Relaxed structures from a DFT study of interstitial H at the coherent twin boundary on (10-12) in Ru (P63/mmc)

They can include metastable forms and reference structures, such as a clean host or a free molecule. Learned potentials proposed many of the starting structures, and made any amorphous part.

A guest at one site (HRu264), relaxed in r2SCAN:
265
Lattice="8.1128 -6.3332 0 8.1128 6.3332 0 0 0 34.8499" pbc="T T T"
Ru 2.708 -0.399 0.452
Ru 5.408 -0.396 0.457
Ru 8.113 -0.397 0.457
Ru 10.818 -0.396 0.457
Ru 13.518 -0.399 0.452
Ru 8.113 5.936 0.451
Ru 5.408 -4.147 0.977
Ru 8.113 -4.142 0.968
Ru 10.818 -4.147 0.977
Ru 5.408 2.187 0.977
Ru 8.113 2.185 0.977
Ru 10.818 2.187 0.977
Ru 4.058 -2.139 2.014
Ru 6.761 -2.137 2.016
Ru 9.465 -2.137 2.016
Ru 12.168 -2.139 2.014
Ru 6.756 4.19 2.014
Ru 9.47 4.19 2.014
Ru 1.38 0.451 2.53
Ru 14.846 0.451 2.53
Ru 4.056 0.456 2.556
Ru 6.762 0.454 2.556
Ru 9.464 0.454 2.556
Ru 12.17 0.456 2.556
Ru 5.401 -3.853 3.615
Ru 10.825 -3.853 3.615
Ru 8.113 -3.818 3.61
Ru 5.408 2.471 3.615
Ru 8.113 2.466 3.614
Ru 10.818 2.471 3.615
H 8.113 -5.712 3.891
Ru 2.713 -1.277 4.111
Ru 5.408 -1.268 4.11
Ru 8.113 -1.263 4.111
Ru 10.818 -1.268 4.11
Ru 13.513 -1.277 4.111
Ru 8.113 5.022 4.118
Ru 1.382 0.722 5.221
Ru 4.058 0.719 5.191
Ru 6.762 0.72 5.19
Ru 9.464 0.72 5.19
Ru 12.168 0.719 5.191
Ru 14.844 0.722 5.221
Ru 4.056 -3.032 5.723
Ru 6.755 -3.026 5.726
Ru 9.471 -3.026 5.726
Ru 12.17 -3.032 5.723
Ru 6.762 3.298 5.72
Ru 9.464 3.298 5.72
Ru 2.705 -1.035 6.694
Ru 5.408 -1.032 6.692
Ru 8.113 -1.032 6.69
Ru 10.818 -1.032 6.692
Ru 13.52 -1.035 6.694
Ru 8.113 5.29 6.704
Ru 8.113 -4.638 7.339
Ru 2.706 1.695 7.337
Ru 5.407 1.694 7.335
Ru 8.113 1.694 7.334
Ru 10.819 1.694 7.335
Ru 13.52 1.695 7.337
Ru 4.056 -2.748 8.646
Ru 6.76 -2.746 8.646
Ru 9.466 -2.746 8.646
Ru 12.17 -2.748 8.646
Ru 1.352 -0.158 8.647
Ru 4.058 -0.159 8.645
Ru 6.761 -0.158 8.643
Ru 9.465 -0.158 8.643
Ru 12.168 -0.159 8.645
Ru 14.874 -0.158 8.647
Ru 6.761 3.587 8.643
Ru 9.465 3.587 8.643
Ru 8.113 -4.638 9.952
Ru 2.705 1.695 9.954
Ru 5.409 1.694 9.953
Ru 8.113 1.694 9.953
Ru 10.817 1.694 9.953
Ru 13.521 1.695 9.954
Ru 2.705 -1.035 10.595
Ru 5.409 -1.035 10.594
Ru 8.113 -1.036 10.593
Ru 10.817 -1.035 10.594
Ru 13.521 -1.035 10.595
Ru 8.113 5.296 10.595
Ru 4.057 -3.033 11.563
Ru 6.761 -3.033 11.563
Ru 9.465 -3.033 11.563
Ru 12.169 -3.033 11.563
Ru 6.761 3.3 11.563
Ru 9.465 3.3 11.563
Ru 1.352 0.719 12.095
Ru 4.057 0.719 12.094
Ru 6.761 0.719 12.094
Ru 9.465 0.719 12.094
Ru 12.169 0.719 12.094
Ru 14.874 0.719 12.095
Ru 2.704 -1.271 13.173
Ru 5.409 -1.271 13.173
Ru 8.113 -1.271 13.172
Ru 10.817 -1.271 13.173
Ru 13.521 -1.271 13.173
Ru 8.113 5.062 13.173
Ru 5.409 -3.86 13.667
Ru 8.113 -3.86 13.667
Ru 10.817 -3.86 13.667
Ru 5.409 2.474 13.667
Ru 8.113 2.473 13.667
Ru 10.817 2.474 13.667
Ru 1.352 0.455 14.725
Ru 4.057 0.455 14.724
Ru 6.761 0.455 14.724
Ru 9.465 0.455 14.724
Ru 12.169 0.455 14.724
Ru 14.874 0.455 14.725
Ru 4.057 -2.138 15.265
Ru 6.761 -2.138 15.265
Ru 9.465 -2.138 15.265
Ru 12.169 -2.138 15.265
Ru 6.761 4.195 15.265
Ru 9.465 4.195 15.265
Ru 5.409 -4.146 16.302
Ru 8.113 -4.146 16.302
Ru 10.817 -4.146 16.302
Ru 5.409 2.187 16.302
Ru 8.113 2.187 16.302
Ru 10.817 2.187 16.302
Ru 2.704 -0.397 16.821
Ru 5.409 -0.397 16.821
Ru 8.113 -0.397 16.821
Ru 10.817 -0.397 16.821
Ru 13.521 -0.397 16.821
Ru 8.113 5.936 16.821
Ru 4.057 -2.417 17.887
Ru 6.761 -2.417 17.887
Ru 9.465 -2.417 17.887
Ru 12.169 -2.417 17.887
Ru 6.761 3.916 17.887
Ru 9.465 3.916 17.887
Ru 6.761 -5.001 18.406
Ru 9.465 -5.001 18.406
Ru 4.057 1.332 18.406
Ru 6.761 1.332 18.406
Ru 9.465 1.332 18.406
Ru 12.169 1.332 18.406
Ru 2.704 -0.676 19.443
Ru 5.409 -0.676 19.443
Ru 8.113 -0.676 19.443
Ru 10.817 -0.676 19.443
Ru 13.522 -0.676 19.443
Ru 8.113 5.657 19.443
Ru 5.409 -3.269 19.984
Ru 8.113 -3.269 19.984
Ru 10.817 -3.269 19.984
Ru 5.409 3.064 19.984
Ru 8.113 3.064 19.984
Ru 10.817 3.064 19.984
Ru 1.352 1.045 21.041
Ru 4.057 1.045 21.041
Ru 6.761 1.045 21.041
Ru 9.465 1.045 21.041
Ru 12.169 1.045 21.041
Ru 14.874 1.045 21.041
Ru 4.057 -1.544 21.536
Ru 6.761 -1.544 21.536
Ru 9.465 -1.544 21.536
Ru 12.169 -1.544 21.536
Ru 6.761 4.79 21.536
Ru 9.465 4.79 21.536
Ru 5.409 -3.533 22.614
Ru 8.113 -3.533 22.614
Ru 10.817 -3.533 22.614
Ru 5.409 2.8 22.614
Ru 8.113 2.8 22.614
Ru 10.817 2.8 22.614
Ru 8.113 -6.114 23.145
Ru 2.704 0.219 23.146
Ru 5.409 0.219 23.145
Ru 8.113 0.219 23.146
Ru 10.817 0.219 23.145
Ru 13.522 0.219 23.146
Ru 4.057 -1.779 24.114
Ru 6.761 -1.779 24.114
Ru 9.465 -1.779 24.114
Ru 12.169 -1.779 24.114
Ru 6.761 4.554 24.114
Ru 9.465 4.554 24.114
Ru 6.761 -4.508 24.755
Ru 9.465 -4.508 24.755
Ru 4.057 1.825 24.755
Ru 6.761 1.825 24.755
Ru 9.465 1.825 24.755
Ru 12.169 1.825 24.755
Ru 5.409 -2.656 26.064
Ru 8.113 -2.656 26.064
Ru 10.817 -2.656 26.064
Ru 2.704 -0.067 26.063
Ru 5.409 -0.067 26.063
Ru 8.113 -0.067 26.063
Ru 10.817 -0.067 26.063
Ru 13.522 -0.067 26.063
Ru 5.409 3.677 26.064
Ru 8.113 3.677 26.063
Ru 10.817 3.677 26.064
Ru 8.113 6.266 26.064
Ru 6.761 -4.508 27.372
Ru 9.465 -4.508 27.372
Ru 4.056 1.825 27.373
Ru 6.761 1.825 27.373
Ru 9.465 1.825 27.373
Ru 12.17 1.825 27.373
Ru 4.057 -1.779 28.013
Ru 6.761 -1.779 28.014
Ru 9.465 -1.779 28.014
Ru 12.169 -1.779 28.013
Ru 6.761 4.555 28.013
Ru 9.465 4.555 28.013
Ru 8.113 -6.114 28.981
Ru 2.704 0.219 28.982
Ru 5.409 0.219 28.982
Ru 8.113 0.219 28.983
Ru 10.817 0.219 28.982
Ru 13.522 0.219 28.982
Ru 5.409 -3.533 29.513
Ru 8.113 -3.533 29.513
Ru 10.817 -3.533 29.513
Ru 5.409 2.8 29.513
Ru 8.113 2.8 29.513
Ru 10.817 2.8 29.513
Ru 4.057 -1.543 30.592
Ru 6.761 -1.543 30.592
Ru 9.465 -1.543 30.592
Ru 12.169 -1.543 30.592
Ru 6.761 4.789 30.591
Ru 9.465 4.789 30.591
Ru 1.352 1.046 31.086
Ru 4.056 1.046 31.086
Ru 6.761 1.045 31.086
Ru 9.465 1.045 31.086
Ru 12.17 1.046 31.086
Ru 14.874 1.046 31.086
Ru 5.408 -3.269 32.144
Ru 8.113 -3.269 32.144
Ru 10.818 -3.269 32.144
Ru 5.409 3.064 32.142
Ru 8.113 3.063 32.143
Ru 10.817 3.064 32.142
Ru 2.705 -0.676 32.683
Ru 5.409 -0.676 32.684
Ru 8.113 -0.676 32.684
Ru 10.817 -0.676 32.684
Ru 13.521 -0.676 32.683
Ru 8.113 5.657 32.683
Ru 6.761 -5.001 33.72
Ru 9.465 -5.001 33.72
Ru 4.057 1.332 33.721
Ru 6.761 1.332 33.721
Ru 9.465 1.332 33.721
Ru 12.169 1.332 33.721
Ru 4.056 -2.416 34.239
Ru 6.76 -2.417 34.241
Ru 9.466 -2.417 34.241
Ru 12.17 -2.416 34.239
Ru 6.76 3.916 34.24
Ru 9.466 3.916 34.24

A guest at one site (HRu264), relaxed in r2SCAN:
265
Lattice="8.1128 -6.3332 0 8.1128 6.3332 0 0 0 34.8499" pbc="T T T"
Ru 2.709 -0.403 0.456
Ru 5.411 -0.398 0.458
Ru 8.113 -0.395 0.459
Ru 10.817 -0.395 0.459
Ru 13.519 -0.398 0.458
Ru 8.108 5.93 0.456
Ru 5.408 -4.146 0.978
Ru 8.085 -4.149 0.951
Ru 10.845 -4.149 0.951
Ru 5.409 2.187 0.978
Ru 8.114 2.187 0.978
Ru 10.816 2.187 0.978
Ru 4.057 -2.14 2.017
Ru 6.752 -2.131 2.017
Ru 9.465 -2.097 2.01
Ru 12.178 -2.131 2.017
Ru 6.76 4.193 2.017
Ru 9.465 4.189 2.017
H 9.465 -4.009 2.3
Ru 1.352 0.415 2.563
Ru 4.065 0.449 2.559
Ru 14.865 0.449 2.559
Ru 6.76 0.458 2.559
Ru 9.465 0.462 2.56
Ru 12.17 0.458 2.559
Ru 5.409 -3.86 3.62
Ru 8.085 -3.857 3.647
Ru 10.845 -3.857 3.647
Ru 5.408 2.473 3.62
Ru 8.114 2.474 3.618
Ru 10.816 2.474 3.618
Ru 2.704 -1.273 4.112
Ru 5.407 -1.27 4.114
Ru 8.109 -1.265 4.114
Ru 10.821 -1.265 4.114
Ru 13.523 -1.27 4.114
Ru 8.113 5.06 4.112
Ru 1.352 0.715 5.201
Ru 4.057 0.72 5.191
Ru 6.76 0.719 5.192
Ru 9.465 0.721 5.192
Ru 12.17 0.719 5.192
Ru 14.873 0.72 5.191
Ru 4.057 -3.034 5.725
Ru 6.757 -3.031 5.732
Ru 9.465 -3.032 5.736
Ru 12.173 -3.031 5.732
Ru 6.76 3.299 5.725
Ru 9.465 3.3 5.725
Ru 2.706 -1.036 6.693
Ru 5.409 -1.035 6.694
Ru 8.112 -1.033 6.693
Ru 10.818 -1.033 6.693
Ru 13.521 -1.035 6.694
Ru 8.111 5.297 6.693
Ru 8.114 -4.641 7.337
Ru 2.704 1.692 7.337
Ru 5.409 1.693 7.335
Ru 8.113 1.694 7.334
Ru 10.817 1.694 7.334
Ru 13.522 1.693 7.335
Ru 4.057 -2.749 8.643
Ru 6.761 -2.748 8.643
Ru 9.465 -2.749 8.643
Ru 12.169 -2.748 8.643
Ru 1.352 -0.161 8.644
Ru 4.057 -0.16 8.644
Ru 6.761 -0.159 8.644
Ru 9.465 -0.159 8.644
Ru 12.169 -0.159 8.644
Ru 14.873 -0.16 8.644
Ru 6.761 3.584 8.643
Ru 9.465 3.585 8.643
Ru 8.113 -4.64 9.953
Ru 2.704 1.693 9.953
Ru 5.408 1.693 9.953
Ru 8.113 1.693 9.953
Ru 10.817 1.693 9.953
Ru 13.522 1.693 9.953
Ru 2.704 -1.037 10.594
Ru 5.409 -1.037 10.594
Ru 8.113 -1.036 10.594
Ru 10.817 -1.036 10.594
Ru 13.521 -1.037 10.594
Ru 8.113 5.296 10.594
Ru 4.057 -3.034 11.562
Ru 6.761 -3.034 11.563
Ru 9.465 -3.034 11.563
Ru 12.169 -3.034 11.563
Ru 6.761 3.299 11.562
Ru 9.465 3.299 11.563
Ru 1.352 0.718 12.094
Ru 4.057 0.718 12.094
Ru 6.761 0.718 12.094
Ru 9.465 0.718 12.094
Ru 12.169 0.718 12.094
Ru 14.874 0.718 12.094
Ru 2.704 -1.271 13.172
Ru 5.409 -1.271 13.172
Ru 8.113 -1.271 13.172
Ru 10.817 -1.271 13.172
Ru 13.521 -1.271 13.172
Ru 8.113 5.062 13.172
Ru 5.409 -3.861 13.667
Ru 8.113 -3.861 13.667
Ru 10.817 -3.861 13.667
Ru 5.409 2.473 13.667
Ru 8.113 2.473 13.667
Ru 10.817 2.473 13.667
Ru 1.352 0.454 14.724
Ru 4.056 0.454 14.724
Ru 6.761 0.454 14.724
Ru 9.465 0.454 14.724
Ru 12.169 0.454 14.724
Ru 14.874 0.454 14.724
Ru 4.056 -2.139 15.265
Ru 6.761 -2.139 15.265
Ru 9.465 -2.139 15.265
Ru 12.169 -2.139 15.265
Ru 6.761 4.194 15.265
Ru 9.465 4.194 15.265
Ru 5.409 -4.147 16.302
Ru 8.113 -4.147 16.302
Ru 10.817 -4.147 16.302
Ru 5.409 2.186 16.302
Ru 8.113 2.186 16.302
Ru 10.817 2.186 16.302
Ru 2.704 -0.398 16.821
Ru 5.409 -0.398 16.821
Ru 8.113 -0.398 16.821
Ru 10.817 -0.398 16.821
Ru 13.521 -0.398 16.821
Ru 8.113 5.935 16.821
Ru 4.057 -2.418 17.887
Ru 6.761 -2.418 17.887
Ru 9.465 -2.418 17.887
Ru 12.169 -2.418 17.887
Ru 6.761 3.915 17.887
Ru 9.465 3.915 17.887
Ru 6.761 -5.002 18.406
Ru 9.465 -5.002 18.406
Ru 4.057 1.332 18.406
Ru 6.761 1.332 18.406
Ru 9.465 1.331 18.406
Ru 12.169 1.332 18.406
Ru 2.704 -0.677 19.443
Ru 5.409 -0.677 19.443
Ru 8.113 -0.677 19.443
Ru 10.817 -0.677 19.443
Ru 13.521 -0.677 19.443
Ru 8.113 5.657 19.443
Ru 5.409 -3.27 19.984
Ru 8.113 -3.27 19.984
Ru 10.817 -3.27 19.984
Ru 5.409 3.064 19.984
Ru 8.113 3.064 19.984
Ru 10.817 3.064 19.984
Ru 1.352 1.045 21.041
Ru 4.057 1.045 21.041
Ru 6.761 1.045 21.041
Ru 9.465 1.045 21.041
Ru 12.169 1.045 21.041
Ru 14.874 1.045 21.041
Ru 4.057 -1.544 21.535
Ru 6.761 -1.544 21.535
Ru 9.465 -1.544 21.535
Ru 12.169 -1.544 21.535
Ru 6.761 4.789 21.535
Ru 9.465 4.789 21.535
Ru 5.409 -3.534 22.614
Ru 8.113 -3.534 22.614
Ru 10.817 -3.534 22.614
Ru 5.409 2.799 22.614
Ru 8.113 2.799 22.614
Ru 10.817 2.799 22.614
Ru 8.113 -6.115 23.145
Ru 2.704 0.218 23.145
Ru 5.409 0.218 23.145
Ru 8.113 0.218 23.145
Ru 10.817 0.218 23.145
Ru 13.521 0.218 23.145
Ru 4.057 -1.779 24.113
Ru 6.761 -1.779 24.113
Ru 9.465 -1.779 24.113
Ru 12.169 -1.779 24.113
Ru 6.761 4.554 24.113
Ru 9.465 4.554 24.113
Ru 6.761 -4.509 24.754
Ru 9.465 -4.509 24.754
Ru 4.056 1.825 24.754
Ru 6.761 1.824 24.755
Ru 9.465 1.825 24.755
Ru 12.169 1.824 24.755
Ru 5.409 -2.656 26.063
Ru 8.113 -2.656 26.063
Ru 10.817 -2.656 26.063
Ru 2.704 -0.067 26.064
Ru 5.409 -0.067 26.063
Ru 8.113 -0.067 26.064
Ru 10.817 -0.067 26.064
Ru 13.521 -0.067 26.063
Ru 5.408 3.677 26.063
Ru 8.113 3.677 26.063
Ru 10.817 3.677 26.063
Ru 8.113 6.266 26.064
Ru 6.761 -4.508 27.372
Ru 9.465 -4.509 27.372
Ru 4.056 1.825 27.372
Ru 6.761 1.825 27.373
Ru 9.465 1.825 27.373
Ru 12.17 1.825 27.373
Ru 4.057 -1.779 28.013
Ru 6.761 -1.779 28.013
Ru 9.465 -1.778 28.013
Ru 12.169 -1.779 28.013
Ru 6.76 4.554 28.013
Ru 9.465 4.554 28.013
Ru 8.113 -6.115 28.981
Ru 2.704 0.218 28.981
Ru 5.409 0.219 28.982
Ru 8.113 0.219 28.982
Ru 10.818 0.219 28.982
Ru 13.521 0.219 28.982
Ru 5.409 -3.533 29.513
Ru 8.113 -3.533 29.513
Ru 10.817 -3.533 29.513
Ru 5.409 2.8 29.513
Ru 8.113 2.799 29.512
Ru 10.817 2.799 29.512
Ru 4.056 -1.544 30.591
Ru 6.76 -1.543 30.592
Ru 9.465 -1.543 30.592
Ru 12.17 -1.543 30.592
Ru 6.761 4.789 30.591
Ru 9.465 4.789 30.591
Ru 1.352 1.046 31.085
Ru 4.057 1.046 31.085
Ru 6.761 1.046 31.086
Ru 9.465 1.045 31.086
Ru 12.169 1.046 31.086
Ru 14.873 1.046 31.085
Ru 5.408 -3.269 32.143
Ru 8.113 -3.269 32.141
Ru 10.817 -3.269 32.141
Ru 5.409 3.065 32.143
Ru 8.113 3.064 32.143
Ru 10.817 3.064 32.143
Ru 2.705 -0.677 32.683
Ru 5.408 -0.675 32.683
Ru 8.112 -0.675 32.685
Ru 10.818 -0.675 32.685
Ru 13.522 -0.675 32.683
Ru 8.112 5.657 32.683
Ru 6.757 -5.002 33.716
Ru 9.465 -5.001 33.715
Ru 4.06 1.331 33.716
Ru 6.76 1.334 33.721
Ru 9.465 1.333 33.721
Ru 12.17 1.334 33.721
Ru 4.057 -2.416 34.241
Ru 6.76 -2.417 34.241
Ru 9.465 -2.412 34.232
Ru 12.17 -2.417 34.241
Ru 6.76 3.917 34.241
Ru 9.465 3.915 34.242

A guest at one site (HRu264), relaxed in r2SCAN:
265
Lattice="8.1128 -6.3332 0 8.1128 6.3332 0 0 0 34.8499" pbc="T T T"
Ru 2.704 -0.399 0.458
Ru 5.409 -0.399 0.458
Ru 8.113 -0.399 0.458
Ru 10.817 -0.399 0.458
Ru 13.521 -0.399 0.458
Ru 8.113 5.935 0.458
Ru 5.409 -4.148 0.977
Ru 8.113 -4.148 0.977
Ru 10.817 -4.148 0.977
Ru 5.409 2.185 0.977
Ru 8.113 2.185 0.977
Ru 10.817 2.185 0.977
Ru 4.056 -2.14 2.014
Ru 6.761 -2.14 2.014
Ru 9.465 -2.14 2.014
Ru 12.169 -2.14 2.014
Ru 6.761 4.193 2.014
Ru 9.465 4.193 2.014
Ru 1.352 0.453 2.555
Ru 4.057 0.453 2.555
Ru 6.761 0.453 2.555
Ru 9.465 0.453 2.555
Ru 12.169 0.453 2.555
Ru 14.874 0.453 2.555
Ru 5.409 -3.862 3.612
Ru 8.113 -3.861 3.611
Ru 10.817 -3.862 3.612
Ru 5.409 2.472 3.612
Ru 8.113 2.472 3.612
Ru 10.817 2.472 3.612
Ru 2.704 -1.273 4.106
Ru 5.409 -1.272 4.106
Ru 8.113 -1.272 4.106
Ru 10.817 -1.272 4.106
Ru 13.521 -1.273 4.106
Ru 8.113 5.061 4.106
Ru 1.352 0.717 5.184
Ru 4.057 0.717 5.184
Ru 6.761 0.717 5.184
Ru 9.465 0.717 5.184
Ru 12.169 0.717 5.184
Ru 14.874 0.717 5.184
Ru 4.057 -3.035 5.716
Ru 6.761 -3.035 5.715
Ru 9.465 -3.035 5.715
Ru 12.169 -3.035 5.716
Ru 6.761 3.298 5.716
Ru 9.465 3.298 5.716
Ru 2.704 -1.038 6.684
Ru 5.41 -1.037 6.683
Ru 8.113 -1.037 6.685
Ru 10.816 -1.037 6.683
Ru 13.522 -1.038 6.684
Ru 8.113 5.296 6.684
Ru 8.113 -4.641 7.323
Ru 2.704 1.692 7.323
Ru 5.408 1.692 7.325
Ru 8.113 1.691 7.325
Ru 10.818 1.692 7.325
Ru 13.522 1.692 7.323
Ru 4.057 -2.749 8.633
Ru 6.761 -2.749 8.634
Ru 9.465 -2.749 8.634
Ru 12.169 -2.749 8.633
Ru 1.352 -0.162 8.634
Ru 4.058 -0.16 8.632
Ru 6.761 -0.159 8.633
Ru 9.465 -0.159 8.633
Ru 12.168 -0.16 8.632
Ru 14.874 -0.162 8.634
Ru 6.761 3.583 8.633
Ru 9.465 3.583 8.633
Ru 8.113 -4.641 9.938
Ru 2.706 1.689 9.94
Ru 5.409 1.694 9.943
Ru 8.113 1.692 9.946
Ru 10.817 1.694 9.943
Ru 13.52 1.689 9.94
Ru 2.706 -1.042 10.581
Ru 5.407 -1.032 10.584
Ru 8.113 -1.034 10.586
Ru 10.819 -1.032 10.584
Ru 13.519 -1.042 10.581
Ru 8.113 5.295 10.585
Ru 6.751 -3.03 11.532
Ru 9.475 -3.03 11.532
Ru 4.059 -3.033 11.553
Ru 12.167 -3.033 11.553
Ru 6.761 3.299 11.553
Ru 9.464 3.299 11.553
Ru 1.359 0.717 12.083
Ru 4.054 0.718 12.084
Ru 6.761 0.718 12.088
Ru 9.465 0.718 12.088
Ru 12.171 0.718 12.084
Ru 14.867 0.717 12.083
Ru 2.702 -1.271 13.165
Ru 5.399 -1.265 13.156
Ru 8.113 -1.271 13.168
Ru 10.827 -1.265 13.156
Ru 13.524 -1.271 13.165
Ru 8.113 5.062 13.166
Ru 8.113 -3.911 13.566
Ru 5.413 -3.857 13.659
Ru 10.813 -3.857 13.659
Ru 5.407 2.476 13.661
Ru 8.113 2.475 13.662
Ru 10.818 2.476 13.661
Ru 1.355 0.445 14.722
Ru 14.87 0.445 14.722
Ru 4.053 0.459 14.718
Ru 6.758 0.471 14.718
Ru 9.468 0.471 14.718
Ru 12.173 0.459 14.718
H 8.113 -3.043 15.068
Ru 4.05 -2.141 15.259
Ru 6.678 -2.08 15.273
Ru 9.548 -2.08 15.273
Ru 12.176 -2.141 15.259
Ru 6.765 4.194 15.263
Ru 9.461 4.194 15.263
Ru 5.402 -4.151 16.307
Ru 10.824 -4.151 16.307
Ru 5.408 2.19 16.303
Ru 8.113 2.186 16.301
Ru 10.818 2.19 16.303
Ru 8.113 -4.203 16.366
Ru 2.705 -0.399 16.822
Ru 5.409 -0.39 16.826
Ru 8.113 -0.396 16.818
Ru 10.817 -0.39 16.826
Ru 13.521 -0.399 16.822
Ru 8.113 5.919 16.821
Ru 4.057 -2.419 17.891
Ru 6.757 -2.418 17.899
Ru 9.468 -2.418 17.899
Ru 12.169 -2.419 17.891
Ru 6.759 3.915 17.889
Ru 9.467 3.915 17.889
Ru 6.751 -5.004 18.42
Ru 9.475 -5.004 18.42
Ru 4.055 1.334 18.413
Ru 6.76 1.333 18.409
Ru 9.466 1.333 18.409
Ru 12.171 1.334 18.413
Ru 2.706 -0.678 19.447
Ru 5.408 -0.675 19.447
Ru 8.113 -0.677 19.445
Ru 10.818 -0.675 19.447
Ru 13.52 -0.678 19.447
Ru 8.113 5.653 19.45
Ru 5.408 -3.269 19.991
Ru 8.113 -3.27 19.991
Ru 10.817 -3.269 19.991
Ru 5.409 3.063 19.988
Ru 8.113 3.064 19.987
Ru 10.817 3.063 19.988
Ru 1.353 1.045 21.048
Ru 4.056 1.045 21.046
Ru 6.761 1.046 21.044
Ru 9.465 1.046 21.044
Ru 12.17 1.045 21.046
Ru 14.873 1.045 21.048
Ru 4.056 -1.544 21.54
Ru 6.761 -1.544 21.539
Ru 9.465 -1.544 21.539
Ru 12.17 -1.544 21.54
Ru 6.761 4.788 21.54
Ru 9.465 4.788 21.54
Ru 5.409 -3.534 22.619
Ru 8.113 -3.535 22.619
Ru 10.817 -3.534 22.619
Ru 5.408 2.799 22.618
Ru 8.113 2.797 22.619
Ru 10.818 2.799 22.618
Ru 5.408 0.218 23.149
Ru 8.113 0.219 23.148
Ru 10.817 0.218 23.149
Ru 8.113 -6.117 23.152
Ru 2.704 0.217 23.151
Ru 13.522 0.217 23.151
Ru 4.057 -1.78 24.118
Ru 6.761 -1.779 24.117
Ru 9.465 -1.779 24.117
Ru 12.169 -1.78 24.118
Ru 6.76 4.553 24.118
Ru 9.465 4.553 24.118
Ru 6.761 -4.509 24.759
Ru 9.465 -4.509 24.759
Ru 4.056 1.824 24.758
Ru 6.761 1.825 24.757
Ru 9.465 1.825 24.757
Ru 12.169 1.824 24.758
Ru 5.409 -2.657 26.067
Ru 8.113 -2.657 26.067
Ru 10.817 -2.657 26.067
Ru 2.704 -0.068 26.067
Ru 5.409 -0.068 26.066
Ru 8.113 -0.069 26.069
Ru 10.817 -0.068 26.066
Ru 13.521 -0.068 26.067
Ru 5.409 3.676 26.068
Ru 8.113 3.676 26.067
Ru 10.817 3.676 26.068
Ru 8.113 6.265 26.067
Ru 6.761 -4.51 27.376
Ru 9.465 -4.51 27.376
Ru 4.057 1.824 27.376
Ru 6.761 1.824 27.375
Ru 9.465 1.824 27.375
Ru 12.169 1.824 27.376
Ru 4.057 -1.78 28.017
Ru 6.761 -1.78 28.017
Ru 9.465 -1.78 28.017
Ru 12.169 -1.78 28.017
Ru 6.761 4.553 28.017
Ru 9.465 4.553 28.017
Ru 8.113 -6.116 28.985
Ru 2.704 0.217 28.985
Ru 5.409 0.218 28.985
Ru 8.113 0.218 28.984
Ru 10.817 0.218 28.985
Ru 13.521 0.217 28.985
Ru 5.409 -3.535 29.516
Ru 8.113 -3.535 29.516
Ru 10.817 -3.535 29.516
Ru 5.409 2.799 29.516
Ru 8.113 2.799 29.516
Ru 10.817 2.799 29.516
Ru 4.056 -1.545 30.594
Ru 6.761 -1.545 30.594
Ru 9.465 -1.545 30.594
Ru 12.169 -1.545 30.594
Ru 6.761 4.788 30.594
Ru 9.465 4.788 30.594
Ru 1.352 1.044 31.088
Ru 4.057 1.044 31.088
Ru 6.761 1.044 31.088
Ru 9.465 1.044 31.088
Ru 12.169 1.044 31.088
Ru 14.874 1.044 31.088
Ru 5.409 -3.271 32.146
Ru 8.113 -3.27 32.146
Ru 10.817 -3.271 32.146
Ru 5.409 3.063 32.146
Ru 8.113 3.063 32.146
Ru 10.817 3.063 32.146
Ru 2.704 -0.678 32.686
Ru 5.409 -0.678 32.686
Ru 8.113 -0.678 32.686
Ru 10.817 -0.678 32.686
Ru 13.521 -0.678 32.686
Ru 8.113 5.656 32.686
Ru 6.761 -5.003 33.723
Ru 9.465 -5.003 33.723
Ru 4.056 1.331 33.723
Ru 6.761 1.331 33.723
Ru 9.465 1.331 33.723
Ru 12.169 1.331 33.723
Ru 4.056 -2.419 34.242
Ru 6.761 -2.419 34.242
Ru 9.465 -2.419 34.242
Ru 12.169 -2.419 34.242
Ru 6.761 3.914 34.242
Ru 9.465 3.914 34.242
